Relaxed structures: P4mm PbTiO3(100) on Fd-3m Ge(100)

1 cell of PbTiO3(100) on 1 of Ge(100), with [001] along [011]; the film is strained by +2.7% and −3.2% in the plane and +0.2% along its normal. The learned potential PET-MAD placed the film on the substrate, for up to three pairs of terminations. DFT then relaxed up to 6 Å on each side of the interface, with the rest of the substrate held and the rest of the film rigid, and the same atoms of each slab alone.

The strained slab of P4mm PbTiO3(100) alone (15 O, 5 Pb and 5 Ti atoms), relaxed in r2SCAN+rVV10:
25
Lattice="4.0008 0 0 0 4.0008 0 0 0 30.72" pbc="T T F"
O 2.156 2.011 6.632
O 0.143 3.998 6.633
Ti 3.977 2.177 6.757
Pb 1.936 0.215 8.409
O 0.146 2.008 8.561
O 0.14 0.019 10.524
O 2.137 2.015 10.521
Ti 3.952 2.198 10.553
Pb 1.856 0.27 12.458
O 0.181 1.989 12.461
O 0.164 0.012 14.412
O 2.142 1.963 14.411
Ti 3.962 2.192 14.408
Pb 1.856 0.27 16.359
O 0.181 1.989 16.363
O 0.164 0.012 18.313
O 2.142 1.963 18.312
Ti 3.962 2.192 18.31
Pb 1.865 0.296 20.211
O 0.179 1.972 20.242
O 0.2 0.02 22.23
O 2.13 1.947 22.229
Ti 3.971 2.183 22.254
Pb 1.768 0.383 24.039
O 0.178 1.974 24.096

The interface (16 Ge, 2 H, 15 O, 5 Pb and 5 Ti atoms), relaxed in r2SCAN+rVV10:
43
Lattice="4.0008 0 0 0 4.0008 0 0 0 56" pbc="T T F"
H 1.194 2.016 7.37
H 2.812 2.007 7.375
Ge 0.005 2.009 8.314
Ge 0.003 0.008 9.692
Ge 2.004 0.005 11.101
Ge 2.001 2.005 12.522
Ge 0 2 13.938
Ge 0 0 15.353
Ge 2 0 16.767
Ge 2 2 18.182
Ge 0 2 19.596
Ge 0 0 21.011
Ge 2 0 22.425
Ge 2 2 23.84
Ge 0.001 1.998 25.264
Ge 0.029 3.997 26.687
Ge 2.038 0.006 28.142
Ge 1.171 2.009 29.387
Pb 3.545 0.123 31.118
O 2.026 1.976 31.132
O 3.92 1.945 33.072
Ti 1.732 2.106 33.079
O 1.921 3.969 33.069
Pb 3.658 0.199 35.018
O 1.959 1.931 35.02
O 3.927 1.903 36.96
Ti 1.746 2.131 36.958
O 1.948 3.952 36.962
Pb 3.641 0.209 38.909
O 1.966 1.928 38.913
O 3.927 1.903 40.862
Ti 1.746 2.131 40.859
O 1.948 3.952 40.863
Pb 3.641 0.209 42.811
O 1.966 1.928 42.814
O 3.927 1.946 44.747
Ti 1.738 2.133 44.723
O 1.935 3.955 44.744
O 1.936 1.945 46.706
Pb 3.704 0.165 46.852
Ti 1.754 2.123 48.514
O 3.94 1.958 48.648
O 1.923 3.942 48.649

The strained slab of P4mm PbTiO3(100) alone (15 O, 5 Pb and 5 Ti atoms), relaxed in r2SCAN+rVV10:
25
Lattice="4.0008 0 0 0 4.0008 0 0 0 30.72" pbc="T T F"
O 1.985 1.92 6.623
Pb 3.551 0.305 6.678
O 3.931 1.886 8.491
Ti 1.765 2.117 8.463
O 2 3.961 8.487
Pb 3.662 0.233 10.507
O 1.979 1.913 10.477
O 3.943 1.902 12.409
Ti 1.762 2.131 12.406
O 1.964 3.952 12.41
Pb 3.656 0.209 14.357
O 1.981 1.928 14.361
O 3.943 1.902 16.31
Ti 1.762 2.131 16.308
O 1.964 3.952 16.311
Pb 3.656 0.209 18.259
O 1.981 1.928 18.262
O 3.943 1.945 20.195
Ti 1.754 2.133 20.171
O 1.951 3.955 20.192
O 1.951 1.945 22.154
Pb 3.72 0.165 22.3
Ti 1.769 2.122 23.962
O 3.956 1.958 24.096
O 1.939 3.942 24.097
